Relaxed structures: amorphous SiO2/HfO2 with an oxide layer of 75% In and 25% Po

Each slab has the added oxide between SiO2 below and HfO2 above. Learned potentials melted, quenched and relaxed it. DFT then relaxed only its middle, for up to 12 steps.

A slab (Hf24In6O109Po2Si24), relaxed in r2SCAN:
165
Lattice="10.5 0 0 0 10.5 0 0 0 29" pbc="T T F"
O 3.771 7.743 5.208
O 9.585 5.311 5.312
O 9.465 2.635 5.435
O 9.933 0.17 5.486
O 1.26 6.575 5.485
O 5.697 9.625 5.489
O 1.648 9.165 5.586
O 7.476 1.032 5.849
Si 2.315 7.725 5.905
O 9.752 8.157 5.865
Si 10.224 6.617 6.05
O 6.062 6.858 5.979
Si 5.131 8.196 5.995
Si 9.016 1.282 6.203
O 4.958 1.707 6.186
Si 9.757 3.975 6.24
Si 0.182 9.459 6.202
Si 6.038 0.501 6.312
O 5.662 4.224 6.554
O 0.708 3.971 6.957
Si 4.71 3.021 7.124
O 3.136 3.356 7.152
Si 5.891 5.716 7.154
O 8.655 4.036 7.429
O 2.402 7.455 7.515
O 9.818 6.382 7.621
O 4.741 8.423 7.566
O 9.345 1.273 7.823
O 0.458 9.829 7.778
O 6.136 0.165 7.872
Si 1.774 3.389 8.022
O 4.539 5.926 8.045
O 7.151 5.95 8.143
Si 8.667 5.42 8.262
Si 3.788 7.325 8.322
O 1.317 1.88 8.453
Si 0.189 0.711 8.612
O 5.104 2.772 8.668
O 1.983 4.264 9.342
Si 5.956 10.474 9.486
O 9.047 5.21 9.807
O 3.502 7.396 9.9
O 6.735 9.087 9.961
O 10.352 0.367 10.141
Si 5.82 2.826 10.133
O 4.483 10.232 10.123
O 6.548 1.354 10.2
O 6.744 4.151 10.193
O 1.283 8.722 10.169
O 9.214 8.392 10.261
Si 10.422 9.348 10.714
O 1.187 6.181 10.836
Si 2.115 7.482 10.752
Si 1.55 4.588 10.867
Si 7.856 5.102 10.917
Si 7.737 8.26 10.93
O 7.41 6.679 11.134
O 4.868 3.029 11.45
O 0.398 3.592 11.362
O 2.81 4.525 11.869
In 4.475 9.179 11.864
O 8.33 4.316 12.231
O 2.67 7.982 12.177
O 7.824 9.166 12.297
O 10.411 9.517 12.344
Si 4.125 3.936 12.586
Hf 9.72 2.959 12.798
O 5.554 7.758 12.814
O 8.861 1.103 12.963
Si 8.995 9.992 13.078
O 4.938 5.199 13.239
O 3.934 10.241 13.519
O 0.889 2.268 13.794
O 3.726 2.965 13.827
In 2.464 0.997 13.907
Si 5.104 6.69 13.923
O 0.565 6.294 14.001
In 1.822 7.864 14.048
O 9.673 4.033 14.568
O 9.007 9.361 14.583
O 3.75 7.278 14.684
O 1.508 9.657 14.977
Si 10.29 5.48 15.135
O 6.248 6.662 15.145
O 5.389 1.42 15.68
O 6.345 9.42 15.715
Po 7.275 2.123 15.843
Hf 0.617 2.78 15.849
Hf 7.791 8.106 15.805
O 9.689 1.471 15.896
O 2.464 1.783 15.894
Hf 4.186 3.111 15.887
O 9.182 6.444 15.856
Po 4.373 9.317 15.896
O 6.161 3.885 15.953
O 0.711 4.813 16.314
In 10.339 10.045 16.256
O 3.921 5.043 16.385
Hf 5.995 5.66 17.119
O 8.798 9.08 17.291
O 4.413 7.783 17.46
O 7.26 7.282 17.618
O 4.051 10.317 17.657
O 7.653 2.003 17.75
O 0.989 2.446 17.815
O 3.997 2.55 17.817
O 0.989 7.301 17.805
In 2.859 6.236 17.86
O 7.612 4.803 17.972
In 9.507 6.369 18.025
O 0.974 10.171 17.964
Hf 2.53 1.042 18.258
O 4.964 5.326 18.754
O 2.394 4.723 19.172
O 6.233 9.999 19.172
Hf 7.947 3.316 19.28
O 9.753 4.784 19.263
Hf 7.596 8.653 19.259
Hf 1.118 8.693 19.355
Hf 4.478 8.99 19.357
Hf 0.777 3.562 19.46
Hf 4.259 3.645 19.457
O 9.605 7.842 19.727
O 2.711 10.083 19.723
O 2.76 7.555 19.773
O 2.573 2.272 19.916
O 9.606 2.293 19.906
O 6.085 2.75 19.878
O 6.051 7.593 19.918
O 0.857 3.529 21.512
O 4.362 3.528 21.506
O 7.861 3.529 21.509
O 0.862 8.779 21.522
O 4.363 8.78 21.522
O 7.865 8.783 21.523
O 0.861 1.002 21.709
O 4.361 1 21.709
O 7.861 1.001 21.716
O 0.863 6.253 21.71
O 4.363 6.254 21.705
O 7.862 6.256 21.71
Hf 2.611 2.118 21.992
Hf 6.111 2.116 21.994
Hf 9.61 2.119 21.998
Hf 2.613 7.371 22.003
Hf 6.112 7.371 22.002
Hf 9.613 7.372 22.004
Hf 0.861 4.782 23.096
Hf 4.361 4.781 23.09
Hf 7.86 4.78 23.094
Hf 0.861 10.036 23.105
Hf 4.361 10.035 23.105
Hf 7.861 10.033 23.109
O 2.611 0.685 23.526
O 6.108 0.682 23.53
O 9.612 0.684 23.53
O 2.612 3.489 23.461
O 6.11 3.487 23.463
O 9.608 3.489 23.469
O 2.613 5.929 23.524
O 6.109 5.928 23.523
O 9.611 5.929 23.524
O 2.611 8.741 23.476
O 6.113 8.739 23.478
O 9.614 8.741 23.479

A slab (Hf24In6O109Po2Si24), relaxed in r2SCAN:
165
Lattice="10.5 0 0 0 10.5 0 0 0 29" pbc="T T F"
O 0.125 0.099 5.088
O 0.422 7.996 5.145
O 2.744 9.601 5.295
O 8.546 9.056 5.391
O 8.246 1.367 5.512
Si 1.164 9.407 5.553
O 7.656 3.997 5.696
O 8.871 6.288 5.655
Si 9.131 0.048 5.794
Si 9.46 7.758 5.875
O 4.395 0.877 6.244
O 6.388 6.367 6.232
O 4.925 8.612 6.309
Si 7.702 5.45 6.431
Si 7.792 2.586 6.502
Si 3.871 9.848 6.479
O 3.899 6.18 6.952
Si 5.206 7.167 6.992
O 3.931 3.467 7.056
O 6.352 2.299 7.155
O 1.158 9.436 7.165
Si 4.771 2.083 7.288
O 9.299 10.493 7.424
O 9.624 7.905 7.511
O 8.867 2.793 7.713
Si 3.706 4.853 7.888
O 7.91 5.144 8.036
Si 10.282 9.322 7.971
O 3.472 9.816 8.067
O 2.251 5.004 8.586
O 5.641 7.363 8.557
O 4.45 1.598 8.801
Si 8.786 3.986 8.824
O 10.324 4.332 9.15
O 4.696 4.687 9.148
Si 3.824 0.205 9.352
O 0.391 6.751 9.58
O 8.252 7.607 9.581
O 10.308 9.238 9.57
Si 1.054 5.264 9.65
Si 6.715 7.237 9.809
Si 9.785 7.786 10.116
O 4.977 9.867 10.054
O 8.215 3.564 10.29
O 2.628 0.385 10.419
O 6.674 5.719 10.354
Si 5.341 4.83 10.584
O 1.673 5.076 11.114
O 5.838 3.428 11.24
O 6.272 8.057 11.166
Si 5.689 9.548 11.435
O 6.773 0.244 11.565
O 2.235 8.487 11.579
Si 7.417 3.548 11.701
O 4.552 5.67 11.744
O 9.702 7.726 11.71
Si 1.995 10.065 11.699
O 0.443 0.093 11.854
In 2.448 6.561 12.289
O 7.914 2.294 12.62
O 4.827 9.546 12.783
Si 7.497 0.751 12.907
O 7.442 4.722 12.851
O 2.461 0.245 13.129
O 8.723 10.286 13.137
Si 10.078 7.527 13.255
Si 10.314 10.379 13.323
Po 5.747 6.28 13.498
O 0.755 6.418 13.569
Po 4.256 0.968 13.676
O 0.201 8.91 13.849
O 3.734 6.316 13.989
O 8.886 6.875 14.106
O 6.569 0.72 14.229
O 0.019 0.975 14.519
O 3.019 2.899 14.504
O 9.858 3.865 14.596
O 5.723 4.704 14.807
In 1.064 2.82 15.019
In 7.756 3.833 14.962
Hf 10.159 5.769 15.34
In 3.594 4.665 15.385
O 4.211 0.266 15.477
O 5.524 8.116 15.635
In 6.178 10.116 16.042
O 1.527 4.959 16.15
O 8.553 9.537 16.145
O 7.98 2.147 16.208
O 0.069 7.482 16.236
O 8.339 5.42 16.337
Hf 9.581 0.887 16.439
O 3.917 6.13 16.801
O 0.745 1.996 16.945
Si 9.613 8.543 16.938
Si 4.869 7.448 16.952
O 0.181 9.718 17.491
O 5.957 0.682 17.823
O 3.842 8.357 17.838
O 6.104 7.034 17.927
O 3.476 3.793 17.996
O 6.216 4.012 18.026
O 8.895 7.655 18.138
O 8.741 0.829 18.25
Hf 2.342 5.65 18.172
O 2.986 0.542 18.348
Hf 7.592 5.578 18.305
Hf 7.23 2.224 18.386
O 8.703 3.804 18.365
Hf 2.12 2.365 18.56
Hf 2.153 9.208 18.654
O 1.249 7.235 18.821
O 1.083 4.323 18.943
Hf 4.759 0.371 19.679
Hf 4.842 4.005 19.671
O 0.551 1.967 19.779
Hf 9.749 0.383 19.904
O 5.838 2.186 19.887
Hf 9.913 3.75 19.875
O 3.523 5.749 19.889
In 5.258 7.426 19.948
Hf 9.965 7.687 19.874
O 6.251 5.546 20.037
O 0.655 9.414 20.033
O 5.878 9.354 19.95
O 9.025 5.772 20.055
O 3.306 2.414 20.246
O 8.526 2.191 20.329
O 8.661 9.194 20.339
O 3.27 9.318 20.283
O 4.497 0.499 21.923
O 9.749 0.5 21.934
O 4.497 4.006 21.928
O 9.748 4.002 21.936
O 4.496 7.498 21.925
O 9.749 7.497 21.935
O 1.97 0.499 22.121
O 7.221 0.5 22.125
O 1.967 4.002 22.115
O 7.222 4.001 22.125
O 1.966 7.496 22.121
O 7.221 7.5 22.127
Hf 8.339 2.25 22.415
Hf 3.086 2.251 22.403
Hf 3.087 5.75 22.407
Hf 8.339 5.752 22.419
Hf 3.085 9.248 22.405
Hf 8.337 9.25 22.417
Hf 0.504 0.498 23.516
Hf 5.747 0.499 23.509
Hf 0.505 3.999 23.516
Hf 5.751 4 23.512
Hf 0.502 7.497 23.519
Hf 5.746 7.499 23.513
O 6.895 2.25 23.936
O 9.709 2.25 23.89
O 1.651 2.252 23.932
O 4.454 2.251 23.877
O 1.651 5.745 23.939
O 6.894 5.748 23.941
O 4.453 5.758 23.886
O 9.706 5.755 23.895
O 1.652 9.246 23.938
O 4.454 9.251 23.878
O 6.896 9.25 23.941
O 9.71 9.251 23.888

A slab (Hf24In6O109Po2Si24), relaxed in r2SCAN:
165
Lattice="10.5 0 0 0 10.5 0 0 0 29" pbc="T T F"
O 7.008 1.477 5.194
O 7.602 4.289 5.227
O 7.91 9.407 5.279
O 3.692 1.853 5.394
O 3.615 4.779 5.495
O 8.846 6.849 5.452
O 2.352 7.379 5.57
O 5.194 10.15 5.598
O 0.074 8.82 5.803
Si 6.789 10.482 5.838
O 2.514 9.981 5.896
Si 7.038 2.917 5.964
Si 9.007 8.393 6.005
Si 3.836 0.393 6.148
Si 3.943 3.288 6.149
Si 7.943 5.652 6.099
Si 2.973 6.073 6.317
Si 1.629 8.667 6.291
O 6.534 6.389 6.412
O 5.534 3.272 6.505
O 8.116 2.613 7.13
O 1.665 5.462 7.068
O 4.109 6.675 7.323
O 2.869 3.189 7.378
O 8.678 5.124 7.463
O 6.96 10.434 7.459
O 8.649 8.45 7.604
O 0.127 3.354 7.682
Si 5.672 6.67 7.743
O 3.984 0.674 7.754
Si 1.584 4.051 7.846
O 1.655 8.47 7.917
Si 9.042 3.619 7.978
O 6.181 8.06 8.439
Si 7.398 9.168 8.38
O 1.468 0.632 8.535
O 5.913 5.393 8.711
Si 3.044 0.697 9.041
Si 1.422 9.564 9.104
O 1.809 4.295 9.422
O 8.783 3.436 9.562
O 7.96 9.555 9.836
O 2.898 9.753 9.826
O 3.513 1.871 9.989
O 0.131 9.403 10.007
Si 5.425 5.28 10.277
O 5.222 3.715 10.629
O 4.048 6.115 10.562
Si 9.231 9.097 10.763
Si 1.62 4.226 11
O 9.237 7.52 11.031
Si 9.177 3.283 11.114
Si 4.107 2.709 11.226
O 0.28 3.396 11.348
O 6.535 5.902 11.273
O 1.628 5.79 11.546
O 8.541 1.973 11.758
O 2.833 3.541 11.792
O 8.697 4.627 11.914
Si 3.171 6.472 11.891
O 2.833 8.029 12.096
O 9.126 9.971 12.14
O 4.621 1.801 12.408
O 6.634 0.194 12.501
In 10.018 6.455 12.483
Si 7.32 5.315 12.562
Si 8.164 0.676 12.7
O 3.789 5.878 13.247
Si 5.275 0.633 13.316
O 1.537 9.906 13.268
O 6.494 4.248 13.402
Si 2.904 9.001 13.437
O 4.287 9.856 13.359
O 8.021 6.462 13.466
O 0.404 5.604 14.019
O 8.458 0.999 14.249
Po 0.809 0.861 14.509
O 5.712 1.233 14.734
In 5.238 4.907 14.838
O 2.828 8.131 14.772
O 2.694 1.281 14.94
In 2.264 6.186 14.89
Po 7.454 7.954 15.408
O 3.365 4.533 15.48
In 9.868 4.975 15.741
Hf 7.306 2.02 15.766
O 8.608 3.406 15.829
O 5.886 6.697 15.977
O 0.367 10.288 16.087
In 2.964 2.719 16.326
O 0.878 3.368 16.267
O 5.898 3.478 16.258
O 8.823 6.828 16.325
O 1.028 6.188 16.547
O 6.95 9.464 16.619
O 6.877 1.587 17.758
O 1.677 1.477 17.94
O 4.216 1.886 17.871
O 9.567 1.466 18.006
O 4.244 4.998 18.027
O 4.358 8.526 17.978
O 1.598 8.577 17.996
O 9.847 4.948 18.112
Hf 5.426 6.741 18.08
Hf 0.262 7.008 18.119
O 9.583 8.702 18.059
In 5.688 10.203 18.142
Hf 0.302 3.06 18.153
Hf 0.465 10.287 18.17
Hf 5.703 3.385 18.311
O 6.804 5.209 18.42
O 6.841 7.739 18.936
O 1.869 3.465 19.417
Hf 3.032 1.534 19.53
Hf 8.251 1.484 19.542
O 1.781 6.613 19.489
Hf 2.991 8.575 19.477
Hf 8.422 4.906 19.564
Hf 3.061 5.067 19.639
Hf 8.365 8.686 19.627
O 7.162 3.19 19.75
O 7.146 10.314 19.666
O 1.882 10.31 19.758
O 4.37 10.39 19.908
O 9.649 3.237 20.015
O 4.402 3.298 20.047
O 4.362 6.791 19.989
O 9.418 6.784 19.958
O 9.697 10.371 20.039
O 8.482 1.546 21.68
O 3.232 1.563 21.681
O 8.482 5.047 21.675
O 3.233 5.057 21.674
O 8.482 8.55 21.678
O 3.232 8.565 21.677
O 0.511 1.556 21.876
O 5.761 1.554 21.873
O 0.511 5.054 21.876
O 5.761 5.054 21.87
O 0.509 8.559 21.877
O 5.761 8.557 21.872
Hf 4.646 3.305 22.159
Hf 9.897 3.304 22.162
Hf 4.649 6.806 22.156
Hf 9.899 6.803 22.161
Hf 4.645 10.306 22.163
Hf 9.895 10.306 22.165
Hf 7.231 1.549 23.265
Hf 1.982 1.559 23.267
Hf 7.234 5.049 23.26
Hf 1.987 5.057 23.262
Hf 7.232 8.55 23.263
Hf 1.984 8.56 23.264
O 3.28 3.312 23.636
O 8.526 3.298 23.633
O 3.283 6.809 23.628
O 8.531 6.794 23.633
O 3.277 10.31 23.638
O 8.526 10.295 23.639
O 0.836 3.308 23.692
O 6.085 3.302 23.687
O 0.842 6.808 23.687
O 6.089 6.803 23.684
O 0.835 10.311 23.693
O 6.084 10.302 23.691

A slab (Hf24In6O109Po2Si24), relaxed in r2SCAN:
165
Lattice="10.5 0 0 0 10.5 0 0 0 29" pbc="T T F"
O 9.705 2.914 5.239
O 0.666 5.363 5.157
O 2.442 7.147 5.527
O 4.953 0.424 5.598
O 10.183 0.298 5.666
O 7.594 1.298 5.677
O 0.193 8.203 5.764
O 2.316 9.972 5.764
Si 9.18 1.547 6.016
Si 10.303 4.247 5.973
O 4.221 5.457 6.005
Si 0.956 6.766 5.981
O 5.508 2.968 6.133
O 4.506 8.368 6.226
Si 0.749 9.684 6.229
Si 6.073 1.426 6.28
O 6.653 5.391 6.271
Si 3.874 9.891 6.301
O 9.153 5.271 6.432
Si 3.725 6.947 6.463
Si 5.353 4.503 6.65
O 0.578 3.699 7.294
Si 7.882 5.614 7.276
O 9.308 1.839 7.614
O 0.909 6.389 7.58
O 6.154 0.969 7.846
O 7.91 7.113 7.927
O 0.769 9.697 7.863
O 3.804 10.355 7.865
O 3.369 6.848 8.059
O 5.13 4.514 8.271
Si 10.492 2.656 8.39
O 7.689 4.542 8.497
Si 4.909 0.551 8.815
O 1.204 1.643 8.768
Si 2.011 6.292 8.765
Si 0.99 0.09 9.178
Si 6.299 4.73 9.373
O 4.341 1.887 9.548
O 2.141 4.906 9.605
Si 7.725 7.215 9.561
O 7.455 8.787 9.577
O 9.877 3.379 9.701
O 6.407 6.256 9.937
O 1.681 7.43 9.868
O 2.24 10.018 10.035
O 5.295 10.076 10.024
O 10.129 0.071 10.054
O 5.978 3.698 10.573
O 8.825 6.83 10.688
Si 6.713 9.686 10.659
O 7.626 0.519 10.83
Si 4.752 2.653 10.903
Si 2.159 8.614 10.85
Si 2.242 4.587 11.208
Si 9.174 0.43 11.286
Si 9.864 3.462 11.319
O 3.437 3.496 11.48
O 0.848 3.956 11.737
O 3.468 8.238 11.743
O 9.491 1.938 11.841
O 0.984 8.846 11.89
O 6.616 8.849 12.027
O 2.639 5.865 12.062
O 5.084 1.821 12.227
O 8.694 4.238 12.151
O 9.333 9.893 12.498
Po 8.146 6.593 12.776
Si 3.182 7.115 12.928
Si 0.017 8.964 13.141
O 9.835 7.484 13.428
O 7.503 0.784 13.731
Hf 8.021 2.65 13.701
Hf 4.018 2.732 13.806
O 4.567 6.838 13.757
O 2.072 7.62 13.965
Po 6.16 9.721 13.967
O 2.602 1.428 14.145
O 10.035 2.572 14.261
O 6.145 3.411 14.27
O 3.077 4.345 14.331
O 7.388 8.174 14.408
O 0.586 9.795 14.436
O 8.364 5.414 14.573
Hf 0.857 1.352 15.234
Si 4.585 6.959 15.426
In 2.228 8.794 15.619
In 9.8 4.225 15.733
O 4.417 8.576 15.705
O 8.11 2.765 15.788
O 6.25 0.102 15.902
O 4.237 2.691 15.886
O 5.939 6.201 15.936
O 3.245 6.325 16.108
O 1.165 3.232 16.194
In 7.982 7.019 16.156
Hf 6.319 3.878 16.276
Hf 2.922 4.343 16.305
O 10.154 6.225 16.391
O 10.009 0.726 16.631
O 2.387 0.187 16.671
In 4.458 0.813 16.78
Hf 8.019 0.713 16.872
O 8.132 8.882 17.147
O 7.901 4.912 17.345
O 6.343 2.221 17.425
O 1.3 8.438 17.506
O 4.688 4.467 17.561
O 1.627 4.99 18.032
Hf 0.571 6.678 18.016
O 4.873 0.263 18.697
Hf 1.36 10.214 18.691
O 7.981 0.712 18.805
O 1.496 1.687 18.833
O 4.059 7.087 18.801
O 9.368 6.858 19.023
In 8.416 8.884 19.216
Hf 8.146 5.227 19.314
Hf 4.823 5.352 19.317
In 6.275 1.752 19.468
Hf 1.344 3.479 19.464
O 6.578 6.396 19.485
Hf 4.707 8.801 19.463
O 10.289 9.597 19.741
O 6.511 3.888 19.845
O 9.992 4.213 19.824
O 2.859 9.515 19.843
O 3.167 4.198 19.963
O 6.556 9.257 19.979
O 4.802 2.775 21.55
O 8.301 2.779 21.549
O 1.308 8.028 21.536
O 4.802 8.026 21.547
O 8.301 8.028 21.54
O 1.299 2.777 21.554
O 1.305 0.057 21.733
O 4.806 0.053 21.746
O 8.303 0.056 21.74
O 1.307 5.303 21.739
O 4.805 5.302 21.739
O 8.305 5.306 21.737
Hf 3.055 4.187 22.033
Hf 6.555 4.189 22.029
Hf 10.054 4.191 22.034
Hf 3.054 9.44 22.025
Hf 6.555 9.44 22.03
Hf 10.055 9.443 22.019
Hf 1.304 1.522 23.134
Hf 4.805 1.525 23.135
Hf 8.305 1.527 23.133
Hf 1.307 6.779 23.122
Hf 4.806 6.773 23.13
Hf 8.306 6.778 23.125
O 3.054 2.819 23.509
O 6.552 2.82 23.504
O 10.048 2.823 23.511
O 3.049 8.071 23.5
O 6.558 8.068 23.502
O 10.056 8.074 23.49
O 3.051 0.377 23.554
O 6.557 0.377 23.561
O 10.057 0.379 23.55
O 3.057 5.629 23.555
O 6.556 5.627 23.553
O 10.056 5.634 23.553

A slab (Hf24In6O109Po2Si24), relaxed in r2SCAN:
165
Lattice="10.5 0 0 0 10.5 0 0 0 30" pbc="T T F"
O 6.724 8.22 5.446
O 9.567 7.525 5.468
O 1.742 6.793 5.923
O 4.538 7.1 5.967
Si 8.147 7.855 6.236
Si 0.199 6.823 6.446
Si 5.357 8.448 6.385
O 7.968 3.675 6.616
O 10.166 5.298 6.695
Si 3.17 6.574 6.696
O 4.016 9.436 6.727
O 6.979 1.038 6.908
O 5.403 3.307 6.896
O 3.407 5.007 6.947
O 8.493 9.266 7.018
O 7.877 6.436 7.08
Si 6.842 2.643 7.244
Si 8.683 5.002 7.302
O 6.141 8.973 7.742
Si 7.304 10.127 7.729
O 0.11 7.643 7.848
Si 4.506 4.257 7.863
O 3.148 7.397 8.1
Si 3.329 9.028 8.175
O 1.824 9.548 8.425
O 5.345 5.358 8.776
O 6.963 2.756 8.854
O 3.683 3.305 8.874
O 8.854 4.557 8.875
Si 0.592 8.653 9.012
O 7.638 0.006 9.256
O 9.391 1.949 9.501
O 4.172 9.455 9.491
O 10.077 9.801 9.495
Si 8.324 3.215 9.611
Si 9.035 0.404 9.929
Si 5.206 5.736 10.378
O 0.93 7.805 10.356
Si 3.358 3.462 10.46
O 1.914 4.218 10.611
O 4.331 7.083 10.608
O 8.874 7.35 10.712
Si 4.798 8.636 10.761
O 6.443 8.565 10.822
O 7.92 3.582 11.138
O 4.483 4.483 11.084
O 6.638 6.01 11.103
O 3.348 2.134 11.346
Si 10.342 7.264 11.419
Si 7.409 7.401 11.413
O 8.815 0.173 11.506
O 10.303 3.125 11.806
O 0.194 5.757 11.848
Si 0.931 4.314 11.879
O 4.304 9.255 12.172
Si 8.835 3.313 12.446
O 6.362 0.224 12.724
Si 7.932 0.427 12.815
O 10.292 8.168 12.79
O 7.751 7.662 12.999
O 8.151 1.993 13.123
In 3.231 2.383 13.349
O 1.595 4.029 13.32
Si 5.037 10.036 13.416
O 8.922 4.285 13.744
Si 8.997 8.378 13.787
O 8.599 9.983 13.989
O 4.1 0.657 14.065
O 5.611 9.007 14.522
O 4.285 3.693 14.614
In 0.126 3.71 15.141
Po 7.176 3.265 15.219
O 2.056 2.537 15.273
O 9.424 7.878 15.256
O 8.925 2.283 15.575
Si 3.1 3.848 15.712
Po 0.96 6.991 15.741
O 2.209 5.193 15.803
O 6.567 6.941 15.954
Si 5.828 8.375 16.018
O 6.577 1.487 16.067
O 10.079 5.567 16.108
In 8.441 0.38 16.554
O 4.333 8.366 16.678
O 7.246 4.281 16.937
In 8.24 6.314 16.916
O 6.894 9.356 16.881
O 10.416 10.33 16.942
In 1.424 1.289 16.989
In 4.801 1.366 17.032
O 3.177 0.217 17.087
O 0.311 3.099 17.131
O 3.702 3.348 17.122
O 1.04 7.701 17.57
O 8.645 7.775 18.493
Hf 3.69 9.042 18.457
O 5.37 2.474 18.774
O 8.688 2.567 18.831
O 8.822 5.133 18.772
Hf 10.407 9.123 18.808
O 5.277 10.382 18.753
O 8.626 10.379 18.771
O 1.907 2.251 18.861
O 1.788 4.871 18.942
O 5.39 7.86 18.897
Hf 0.024 3.627 19.032
O 5.25 5.002 18.963
O 1.767 9.891 19
Hf 7.002 9.01 19.131
Hf 3.535 3.723 19.2
Hf 7.03 3.76 19.151
O 3.213 7.492 19.852
O 0.109 7.531 20.174
Hf 5.236 6.441 20.315
Hf 8.83 6.421 20.34
Hf 1.831 0.928 20.399
Hf 5.266 1.136 20.425
Hf 8.755 1.209 20.381
Hf 1.733 6.277 20.373
O 0.054 2.234 20.524
O 7.129 7.541 20.584
O 3.585 2.321 20.659
O 6.996 2.321 20.665
O 10.414 10.222 20.71
O 7.084 5.028 20.774
O 10.454 5.011 20.819
O 3.589 10.273 20.82
O 6.991 10.256 20.8
O 3.528 5.093 20.853
O 1.767 0.913 22.485
O 5.278 0.914 22.483
O 8.772 0.92 22.483
O 1.775 6.162 22.478
O 5.27 6.165 22.48
O 8.771 6.167 22.477
O 1.772 3.633 22.674
O 5.271 3.635 22.67
O 8.771 3.64 22.678
O 1.77 8.885 22.675
O 5.271 8.887 22.679
O 8.77 8.89 22.674
Hf 0.023 4.752 22.96
Hf 3.522 4.751 22.961
Hf 7.02 4.754 22.96
Hf 0.02 10.005 22.967
Hf 3.521 9.999 22.966
Hf 7.021 10.005 22.968
Hf 1.771 2.166 24.068
Hf 5.272 2.168 24.065
Hf 8.771 2.167 24.069
Hf 1.77 7.413 24.064
Hf 5.27 7.414 24.067
Hf 8.77 7.417 24.062
O 0.018 0.872 24.444
O 3.523 0.871 24.435
O 7.025 0.873 24.443
O 0.023 6.121 24.432
O 3.521 6.118 24.436
O 7.02 6.122 24.435
O 0.022 3.315 24.492
O 3.522 3.312 24.491
O 7.019 3.316 24.489
O 0.019 8.562 24.491
O 3.518 8.561 24.494
O 7.021 8.563 24.492

A slab (Hf24In6O109Po2Si24), relaxed in r2SCAN:
165
Lattice="10.5 0 0 0 10.5 0 0 0 29" pbc="T T F"
O 8.241 4.316 5.094
O 5.349 4.508 5.226
O 0.232 5.026 5.213
O 10.277 2.437 5.615
O 2.716 5.594 5.627
O 0.695 7.567 5.684
Si 9.689 3.949 5.8
Si 6.854 4.629 5.909
O 0.072 10.287 5.862
Si 1.188 6.043 6.031
O 2.595 9.152 6.043
O 8.18 1.117 6.056
Si 3.985 4.705 6.152
O 5.634 1.477 6.276
Si 9.772 1.103 6.414
O 3.477 3.138 6.391
O 6.851 6.189 6.418
Si 0.996 9.025 6.35
O 5.046 8.304 6.855
Si 7.044 1.832 6.971
Si 4.295 1.884 7.088
O 6.988 3.467 7.06
Si 3.743 9.258 7.192
O 3.729 0.395 7.405
O 9.613 4.097 7.427
O 4.532 5.652 7.403
Si 5.669 6.847 7.358
O 0.929 5.877 7.642
O 0.747 9.041 7.961
O 9.845 1.242 8.065
O 7.288 1.22 8.467
O 4.702 2.615 8.472
Si 10.188 5.199 8.465
O 3.22 8.6 8.585
O 8.946 6.193 8.75
O 6.398 7.083 8.783
Si 1.738 8.756 9.226
Si 8.793 1.254 9.254
O 2.128 2.734 9.619
Si 7.555 6.332 9.642
O 0.292 4.615 9.81
Si 3.782 2.856 9.851
O 9.713 2.334 10.133
O 1.296 7.448 10.079
O 6.855 4.987 10.245
O 8.667 0.013 10.28
Si 0.652 3.115 10.28
O 1.832 9.963 10.322
O 4.253 4.31 10.373
O 7.883 7.253 10.912
O 4.125 1.799 11.036
Si 5.569 4.736 11.258
O 6.405 0.579 11.398
Si 7.928 0.172 11.721
Si 1.128 7.288 11.691
O 0.884 3.233 11.878
Si 2.399 9.883 11.859
Si 4.941 0.811 12.017
O 5.162 6.141 12.014
O 4.028 9.953 11.998
O 10.125 7.663 12.11
O 1.557 5.817 12.177
O 5.92 3.615 12.329
Si 8.537 7.784 12.271
O 2.083 8.383 12.422
O 7.905 9.259 12.487
O 8.683 1.276 12.629
O 1.726 0.565 12.705
Si 0.903 4.522 12.883
O 9.903 4.875 13.313
O 5.17 1.128 13.628
O 8.054 7.038 13.619
Po 10.485 1.231 13.668
Po 5.303 6.983 13.858
O 10.127 9.829 13.996
O 1.751 3.942 14.101
In 5.7 3.215 14.312
O 7.806 3.438 14.529
O 3.456 6.519 14.468
Hf 8.488 5.305 14.59
O 6.238 5.482 14.836
In 5.63 10.454 15.35
O 3.996 3.358 15.366
Si 2.428 3.498 15.508
In 2.623 7.851 15.771
O 4.643 8.693 15.791
O 9.679 1.225 15.861
O 1.749 2.037 15.914
In 9.31 9.55 15.857
O 6.377 1.715 16.102
O 9.509 5.16 16.238
O 0.769 8.747 16.244
In 8.349 2.715 16.337
O 7.257 9.299 16.278
O 1.884 4.549 16.625
Hf 0.768 1.458 17.53
O 2.175 7.23 17.709
Hf 0.418 5.11 17.825
O 7.26 6.738 17.843
Hf 5.998 8.446 17.807
O 9.942 3.154 17.862
O 7.296 3.658 17.866
O 4.754 6.807 17.93
O 4.983 10.328 17.935
O 9.868 10.258 17.935
In 5.707 1.832 18.104
O 4.639 3.611 18.091
O 10.066 6.972 18.128
O 2.018 10.425 18.139
Hf 5.999 5.184 18.425
Hf 0.802 8.66 18.365
O 1.839 2.467 18.822
O 7.425 1.484 19.233
O 7.434 8.822 19.23
O 2.082 5.214 19.337
Hf 3.306 6.881 19.419
Hf 8.549 6.905 19.444
Hf 8.62 3.343 19.507
Hf 3.245 3.555 19.53
Hf 3.541 10.226 19.468
Hf 8.657 10.43 19.57
O 9.867 5.026 19.783
O 4.737 8.583 19.846
O 4.394 1.607 19.937
O 7.361 5.159 19.889
O 2.198 8.582 19.855
O 9.839 1.629 20.018
O 4.634 5.248 20.015
O 9.892 8.655 20.006
O 3.473 3.385 21.616
O 8.723 3.379 21.616
O 3.472 6.88 21.616
O 8.722 6.883 21.616
O 3.471 10.379 21.614
O 8.721 10.381 21.617
O 0.753 3.38 21.812
O 6.001 3.38 21.814
O 0.751 6.876 21.812
O 6.001 6.882 21.811
O 0.749 10.379 21.812
O 6.002 10.381 21.812
Hf 4.889 1.63 22.096
Hf 10.138 1.63 22.098
Hf 4.887 5.131 22.099
Hf 10.137 5.128 22.099
Hf 4.887 8.631 22.098
Hf 10.136 8.627 22.098
Hf 2.225 3.379 23.202
Hf 7.475 3.38 23.203
Hf 2.225 6.877 23.202
Hf 7.473 6.88 23.201
Hf 2.224 10.378 23.199
Hf 7.475 10.38 23.203
O 1.08 1.63 23.625
O 3.521 1.631 23.567
O 6.329 1.63 23.628
O 8.772 1.633 23.574
O 1.078 5.128 23.628
O 3.521 5.133 23.574
O 6.328 5.132 23.626
O 8.769 5.131 23.571
O 1.08 8.628 23.622
O 3.522 8.63 23.573
O 6.33 8.633 23.625
O 8.773 8.63 23.574
